Relaxed surfaces of SbBiS3 (Pnma)

Miller indices refer to the conventional cell with roughly a = 11.3 Å, b = 3.9 Å, c = 11.2 Å. A slab's termination, or an adsorbate's site, needn't be the most stable one. Unless it was free, the lattice is the bulk crystal's, which may come from another functional.

A (100) slab (4 Bi, 12 S and 4 Sb atoms), relaxed in r2SCAN+D4:
20
Lattice="3.9022 0 0 0 11.1648 0 0 0 25.1531" pbc="T T F"
S 2.927 9.069 7.234
Bi 0.976 10.776 8.032
S 0.976 6.206 8.079
S 2.927 1.498 9.201
Sb 2.927 7.375 9.178
Sb 0.976 3.582 10.1
S 0.976 9.766 10.351
S 2.927 4.979 11.076
Bi 2.927 0.34 11.538
S 0.976 2.229 12.178
S 2.927 7.811 12.975
Bi 0.976 5.922 13.615
S 0.976 10.561 14.077
S 2.927 4.184 14.802
Sb 2.927 9.164 15.053
Sb 0.976 1.793 15.975
S 0.976 7.08 15.953
S 2.927 0.623 17.074
Bi 2.927 5.194 17.121
S 0.976 3.486 17.919

A (101) slab (8 Bi, 24 S and 8 Sb atoms), relaxed in r2SCAN+D4:
40
Lattice="3.9022 0 0 0 16.0834 0 0 0 31.5524" pbc="T T F"
S 0.976 0.741 7.395
S 2.927 3.634 8.58
Sb 2.927 1.151 8.926
S 2.927 7.092 9.088
Sb 0.976 8.676 9.468
Bi 0.976 4.483 10.313
S 2.927 10.973 10.378
Bi 0.976 13.02 10.838
S 0.976 2.097 11.29
S 2.927 14.808 11.634
S 0.976 8.274 11.9
S 2.927 4.934 12.485
Bi 2.927 10.027 12.826
S 0.976 12.133 13.222
Bi 2.927 2.474 13.284
Sb 2.927 14.373 14.114
S 0.976 16.01 14.324
Sb 0.976 5.714 14.665
S 0.976 3.287 15.125
S 0.976 8.928 15.207
S 2.927 5.991 16.346
S 2.927 11.631 16.427
Sb 2.927 9.204 16.887
S 2.927 14.992 17.228
Sb 0.976 0.546 17.439
S 2.927 2.786 18.331
Bi 0.976 12.444 18.268
Bi 0.976 4.891 18.727
S 0.976 9.984 19.067
S 2.927 6.645 19.652
S 0.976 0.11 19.918
S 2.927 12.821 20.263
Bi 2.927 1.898 20.714
S 0.976 3.946 21.175
Bi 2.927 10.436 21.24
Sb 2.927 6.242 22.084
S 0.976 7.827 22.464
Sb 0.976 13.767 22.626
S 0.976 11.285 22.972
S 2.927 14.177 24.158

A (301) slab (12 Bi, 36 S and 12 Sb atoms), relaxed in r2SCAN+D4 with the first 28 atoms held:
60
Lattice="3.9022 0 0 0 35.4386 0 0 0 27.7912" pbc="T T F"
Sb 0.976 11.921 11.81
Bi 2.927 25.519 11.847
S 0.976 23.553 11.866
Bi 2.927 8.352 12.038
Bi 0.976 19.523 12.106
Bi 0.976 2.356 12.297
S 2.927 4.322 12.278
Sb 2.927 15.954 12.334
S 2.927 0.32 12.916
Sb 0.976 33.405 13.111
S 2.927 12.84 13.203
S 0.976 9.887 13.267
S 2.927 31.822 13.639
S 2.927 20.742 13.85
S 0.976 17.685 13.941
S 0.976 6.605 14.152
S 2.927 28.54 14.524
S 0.976 25.587 14.589
Sb 2.927 5.022 14.68
S 0.976 2.668 14.875
Bi 2.927 0.633 15.494
Sb 0.976 22.473 15.457
S 0.976 34.105 15.513
Bi 2.927 18.905 15.685
Bi 0.976 30.075 15.754
Bi 0.976 12.908 15.945
S 2.927 14.875 15.926
Sb 2.927 26.507 15.982
S 2.927 6.979 7.311
S 0.976 3.805 7.814
Bi 0.976 8.53 8.527
S 2.927 29.321 8.63
Bi 0.976 27.374 8.821
Sb 2.927 5.011 8.853
S 2.927 25.304 9.263
Sb 0.976 22.845 9.494
S 2.927 21.263 9.828
S 2.927 10.02 10.07
S 0.976 6.934 10.479
S 0.976 31.713 10.493
S 2.927 17.982 10.89
S 0.976 14.96 10.997
Sb 2.927 30.146 10.992
S 0.976 27.609 11.339
S 2.927 10.818 16.453
Sb 0.976 8.282 16.8
S 2.927 23.467 16.795
S 0.976 20.446 16.901
S 2.927 6.715 17.298
S 2.927 31.493 17.312
S 0.976 28.407 17.721
S 0.976 17.165 17.963
Sb 2.927 15.582 18.297
S 0.976 13.124 18.528
Sb 0.976 33.416 18.938
Bi 2.927 11.054 18.97
S 0.976 9.106 19.162
Bi 2.927 29.897 19.265
S 2.927 34.622 19.977
S 0.976 31.448 20.48

A (201) slab (12 Bi, 36 S and 12 Sb atoms), relaxed in r2SCAN+D4 with the first 38 atoms held:
60
Lattice="3.9022 0 0 0 25.1522 0 0 0 32.2923" pbc="T T F"
Bi 0.976 10.624 12.369
Sb 0.976 6.163 12.537
S 2.927 12.572 12.635
S 2.927 8.52 12.686
S 2.927 4.52 12.83
S 0.976 23.365 12.866
Bi 2.927 16.594 12.981
S 2.927 1.144 13.23
Sb 0.976 20.158 13.273
S 0.976 17.935 14.42
Sb 2.927 24.073 14.377
Bi 0.976 2.485 14.669
S 0.976 14.559 14.82
S 2.927 20.866 14.785
S 0.976 6.507 15.015
S 0.976 10.559 14.965
Sb 2.927 12.916 15.113
Bi 2.927 8.455 15.282
S 0.976 0.4 16.218
S 2.927 3.438 16.571
Bi 0.976 20.536 17.508
Sb 0.976 16.075 17.676
S 2.927 18.432 17.824
S 2.927 22.484 17.774
S 0.976 8.125 18.005
S 2.927 14.432 17.969
Bi 2.927 1.354 18.12
Sb 0.976 4.918 18.412
S 2.927 11.056 18.369
Sb 2.927 8.833 19.516
S 0.976 2.694 19.559
Bi 0.976 12.396 19.808
S 2.927 5.625 19.924
S 0.976 24.471 19.959
S 0.976 20.471 20.104
S 0.976 16.419 20.154
Sb 2.927 22.828 20.252
Bi 2.927 18.367 20.42
Bi 0.976 0.742 7.416
S 2.927 2.675 7.502
Sb 0.976 21.308 7.48
S 2.927 19.674 7.599
S 2.927 23.76 7.586
S 0.976 13.089 7.963
S 2.927 16.225 8.148
Sb 2.927 13.992 9.27
Bi 0.976 17.59 9.528
S 0.976 4.819 9.631
S 0.976 0.623 9.948
S 0.976 21.699 9.904
Sb 2.927 3.232 9.964
Bi 2.927 23.689 10.181
S 0.976 15.617 11.194
S 2.927 18.683 11.453
S 0.976 10.398 21.457
S 2.927 13.512 21.582
Bi 2.927 11.613 23.24
Sb 0.976 15.154 23.532
S 0.976 12.93 24.685
S 2.927 16.089 24.814
